Relaxed structures: P42/nmc HfO2(001) on R-3c Cr2O3(0001)

5 cells of HfO2(001) on 3 of Cr2O3(0001), with [110] along [1-210]; the film is strained by +1.9% and −1.9% in the plane and +0.3% along its normal. The learned potential PET-MAD placed the film on the substrate, for up to three pairs of terminations. DFT then relaxed up to 6 Å on each side of the interface, with the rest of the substrate held and the rest of the film rigid, and the same atoms of each slab alone.

The interface (48 Cr, 35 Hf and 142 O atoms), relaxed in r2SCAN+rVV10:
225
Lattice="4.943 0 0 -2.4715 12.8424 0 0 0 50.4" pbc="T T F"
Cr -0.002 2.854 7.223
Cr 2.47 7.135 7.223
Cr -0.002 11.416 7.223
O 1.537 0.067 7.382
O 4.116 1.299 7.382
O 1.758 2.915 7.381
O 4.008 4.348 7.382
O 1.644 5.579 7.382
O -0.713 7.196 7.381
O 1.537 8.628 7.382
O -0.827 9.86 7.382
O 1.758 11.477 7.381
Cr 2.471 1.427 8.291
Cr -0.001 5.707 8.291
Cr 2.471 9.988 8.291
Cr 4.942 0 8.638
Cr 2.471 4.281 8.638
Cr -0.001 8.562 8.638
O 3.24 0.105 9.638
O 0.944 1.421 9.639
O 3.231 2.754 9.639
O 0.768 4.386 9.638
O 3.415 5.701 9.639
O 0.759 7.035 9.639
O 3.24 8.667 9.638
O 0.944 9.982 9.639
O -1.712 11.315 9.639
Cr -0.001 2.854 10.49
Cr 2.471 7.135 10.49
Cr -0.001 11.415 10.49
Cr 2.471 1.427 11.068
Cr 0 5.708 11.068
Cr 2.471 9.989 11.068
O 4.183 1.537 11.908
O 1.521 2.854 11.908
O -0.76 4.171 11.908
O 1.711 5.818 11.908
O -0.951 7.135 11.908
O 1.711 8.451 11.908
O -0.76 10.099 11.908
O 1.52 11.415 11.908
O -0.76 12.732 11.908
Cr 0 0 12.857
Cr 2.471 4.281 12.857
Cr 0 8.562 12.857
Cr 0 2.854 13.231
Cr 2.471 7.135 13.231
Cr 0 11.415 13.231
O 3.423 0 14.18
O 0.76 1.317 14.18
O 3.232 2.964 14.18
O 0.951 4.281 14.18
O 3.232 5.598 14.18
O 0.76 7.245 14.18
O -1.52 8.562 14.18
O 0.76 9.878 14.18
O -1.711 11.526 14.18
Cr 2.471 1.427 15.128
Cr 0 5.708 15.128
Cr 2.471 9.989 15.128
Cr 0 0 15.502
Cr 2.471 4.281 15.502
Cr 0 8.562 15.502
O 1.711 0.11 16.45
O 3.992 1.427 16.45
O 1.711 2.744 16.45
O -0.76 4.391 16.45
O 1.521 5.708 16.45
O -0.76 7.024 16.45
O 1.711 8.672 16.45
O -0.951 9.989 16.45
O 1.711 11.305 16.45
Cr 0 2.854 17.399
Cr 2.471 7.135 17.399
Cr 0 11.415 17.399
Cr 2.471 1.427 17.773
Cr 0 5.708 17.773
Cr 2.471 9.989 17.773
O 0.76 1.537 18.721
O 3.422 2.854 18.721
O 0.76 4.171 18.721
O 3.232 5.818 18.721
O 0.951 7.135 18.721
O 3.232 8.451 18.721
O 0.76 10.099 18.721
O -1.52 11.415 18.721
O 0.76 12.732 18.721
Cr 2.473 4.28 19.649
Cr 0.002 0.008 19.698
Cr 0.011 8.559 19.669
Cr 0.014 2.842 20.036
Cr 2.487 7.143 20.028
Cr 0.003 11.428 20.047
O 4.024 4.314 20.933
O 4.169 1.34 21.021
O 1.74 2.911 20.972
O 1.685 5.629 20.955
O -0.743 7.251 21.002
O 1.58 8.56 20.994
O -0.736 9.871 20.964
O 1.709 11.554 21.002
O 1.536 0.017 21.054
Cr -0.018 5.678 21.931
Cr 2.513 10.022 21.987
Cr 2.492 1.463 22.092
Cr 2.477 4.291 22.208
Cr -0.008 0.049 22.334
Cr 0.067 8.595 22.274
O 0.786 4.417 23.084
O 3.398 5.676 23.149
O 0.944 10.066 23.059
O 3.261 2.853 23.2
O -1.78 11.389 23.227
O 0.959 1.415 23.286
O -1.557 8.784 23.274
O 3.378 0.14 23.676
Cr 0.044 2.912 23.805
Cr 2.71 7.193 23.808
O 0.832 7.471 23.778
Cr -0.07 11.354 23.781
O -1.219 6.9 25.477
O 4.514 2.084 25.557
O 1.785 9.551 25.626
O -0.63 11.901 25.561
O 1.899 4.185 25.658
Hf 0.482 8.065 25.838
Hf 3.236 0.523 25.905
Hf -1.881 10.667 26.624
Hf 2.928 5.538 26.685
Hf 0.779 3.057 26.835
O 1.341 6.795 27.135
O 2.048 1.498 27.238
O -0.621 9.144 27.203
O 1.832 12.278 27.172
O -0.584 4.391 27.571
O -0.719 11.745 28.218
O -0.31 1.984 28.33
O 1.884 4.385 28.295
O -1.09 6.732 28.284
O 2.058 9.784 28.274
Hf 0.941 0.573 29.019
Hf 0.604 5.929 29.017
Hf 3.275 8.444 29.179
Hf 0.823 11.011 29.233
Hf 3.39 3.288 29.323
O 1.832 7.216 30.042
O 2.025 1.905 30.081
O 2.049 12.365 30.129
O -0.284 4.599 30.244
O -0.366 9.662 30.16
O 2.235 4.428 30.822
O -0.549 7.205 30.754
O 2.091 9.708 30.799
O -0.38 12.225 30.75
O 4.414 2.12 30.86
Hf 3.361 0.649 31.784
Hf 0.889 3.217 31.784
Hf 3.361 5.786 31.784
Hf 0.889 8.354 31.784
Hf -1.582 10.923 31.784
O 2.128 1.936 32.816
O -0.343 4.505 32.816
O 2.128 7.073 32.816
O -0.343 9.642 32.816
O 2.128 12.21 32.816
O -0.344 1.935 33.336
O 2.127 4.504 33.336
O -0.344 7.072 33.336
O 2.127 9.641 33.336
O -0.344 12.209 33.336
Hf 0.89 0.65 34.369
Hf 3.361 3.219 34.369
Hf 0.89 5.787 34.369
Hf -1.581 8.355 34.369
Hf 0.89 10.924 34.369
O 2.129 1.933 35.401
O -0.343 4.501 35.401
O 2.129 7.07 35.401
O -0.343 9.638 35.401
O 2.129 12.207 35.401
O -0.345 1.932 35.921
O 2.127 4.5 35.921
O -0.345 7.069 35.921
O 2.127 9.637 35.921
O -0.345 12.206 35.921
Hf 3.361 0.649 36.953
Hf 0.889 3.217 36.953
Hf 3.361 5.786 36.953
Hf 0.889 8.354 36.953
Hf -1.582 10.923 36.953
O 2.136 1.944 37.96
O -0.335 4.512 37.96
O 2.136 7.081 37.96
O -0.335 9.649 37.96
O 2.136 12.218 37.96
O -0.337 1.94 38.572
O 2.135 4.508 38.572
O -0.337 7.077 38.572
O 2.135 9.645 38.572
O -0.337 12.213 38.572
Hf 0.883 0.642 39.567
Hf 3.355 3.211 39.567
Hf 0.883 5.779 39.567
Hf -1.588 8.348 39.567
Hf 0.883 10.916 39.567
O 2.136 1.913 40.537
O -0.335 4.482 40.537
O 2.136 7.05 40.537
O -0.336 9.619 40.537
O 2.136 12.187 40.537
O -0.334 1.909 41.279
O 2.138 4.478 41.279
O -0.334 7.046 41.279
O 2.138 9.614 41.279
O -0.334 12.183 41.279
Hf 3.369 0.628 42.21
Hf 0.897 3.196 42.21
Hf 3.369 5.765 42.21
Hf 0.897 8.333 42.21
Hf -1.574 10.902 42.21
O 2.135 1.913 43.151
O -0.337 4.481 43.151
O 2.135 7.05 43.151
O -0.337 9.618 43.151
O 2.135 12.186 43.151

The strained slab of P42/nmc HfO2(001) alone (35 Hf and 70 O atoms), relaxed in r2SCAN+rVV10:
105
Lattice="4.943 0 0 -2.4715 12.8424 0 0 0 30.72" pbc="T T F"
O -0.297 1.945 6.594
O 2.174 4.512 6.591
O -0.297 7.081 6.593
O 2.174 9.649 6.593
O -0.299 12.22 6.593
Hf 3.405 0.658 7.531
Hf 0.934 3.227 7.531
Hf 3.405 5.794 7.529
Hf 0.934 8.362 7.532
Hf -1.538 10.932 7.529
O 2.19 1.963 8.462
O -0.28 4.533 8.461
O 2.192 7.098 8.461
O -0.28 9.671 8.46
O 2.188 12.234 8.462
O -0.282 1.958 9.199
O 2.19 4.526 9.198
O -0.279 7.099 9.198
O 2.189 9.662 9.199
O -0.284 12.233 9.198
Hf 0.908 0.63 10.169
Hf 3.38 3.199 10.167
Hf 0.909 5.768 10.165
Hf -1.562 8.336 10.169
Hf 0.908 10.905 10.163
O 2.157 1.908 11.163
O -0.313 4.476 11.163
O 2.158 7.043 11.163
O -0.312 9.614 11.163
O 2.155 12.181 11.163
O -0.317 1.906 11.769
O 2.156 4.473 11.768
O -0.317 7.043 11.768
O 2.158 9.608 11.768
O -0.32 12.182 11.768
Hf 3.373 0.639 12.777
Hf 0.901 3.207 12.777
Hf 3.373 5.776 12.777
Hf 0.901 8.344 12.777
Hf -1.57 10.913 12.777
O 2.14 1.926 13.808
O -0.331 4.495 13.808
O 2.14 7.063 13.808
O -0.331 9.632 13.808
O 2.14 12.2 13.808
O -0.332 1.925 14.329
O 2.139 4.494 14.329
O -0.332 7.062 14.329
O 2.139 9.631 14.329
O -0.332 12.199 14.329
Hf 0.902 0.64 15.361
Hf 3.374 3.208 15.361
Hf 0.902 5.777 15.361
Hf -1.569 8.345 15.361
Hf 0.902 10.914 15.361
O 2.141 1.923 16.393
O -0.331 4.491 16.393
O 2.141 7.06 16.393
O -0.331 9.628 16.393
O 2.141 12.197 16.393
O -0.333 1.922 16.913
O 2.139 4.49 16.913
O -0.332 7.059 16.913
O 2.139 9.627 16.913
O -0.333 12.196 16.913
Hf 3.373 0.639 17.945
Hf 0.901 3.207 17.945
Hf 3.373 5.776 17.945
Hf 0.901 8.344 17.945
Hf -1.57 10.913 17.945
O 2.148 1.934 18.953
O -0.323 4.502 18.953
O 2.148 7.071 18.953
O -0.323 9.639 18.953
O 2.148 12.208 18.953
O -0.325 1.93 19.564
O 2.147 4.498 19.564
O -0.324 7.067 19.564
O 2.147 9.635 19.564
O -0.325 12.204 19.564
Hf 0.895 0.632 20.559
Hf 3.367 3.201 20.559
Hf 0.895 5.769 20.559
Hf -1.576 8.338 20.559
Hf 0.895 10.906 20.559
O 2.148 1.903 21.529
O -0.323 4.472 21.529
O 2.148 7.04 21.529
O -0.323 9.609 21.529
O 2.148 12.177 21.529
O -0.322 1.899 22.271
O 2.15 4.468 22.271
O -0.322 7.036 22.271
O 2.15 9.604 22.271
O -0.322 12.173 22.271
Hf 3.381 0.618 23.202
Hf 0.909 3.186 23.202
Hf 3.381 5.755 23.202
Hf 0.909 8.323 23.202
Hf -1.562 10.892 23.202
O 2.147 1.903 24.143
O -0.325 4.471 24.143
O 2.147 7.039 24.143
O -0.325 9.608 24.143
O 2.147 12.176 24.143
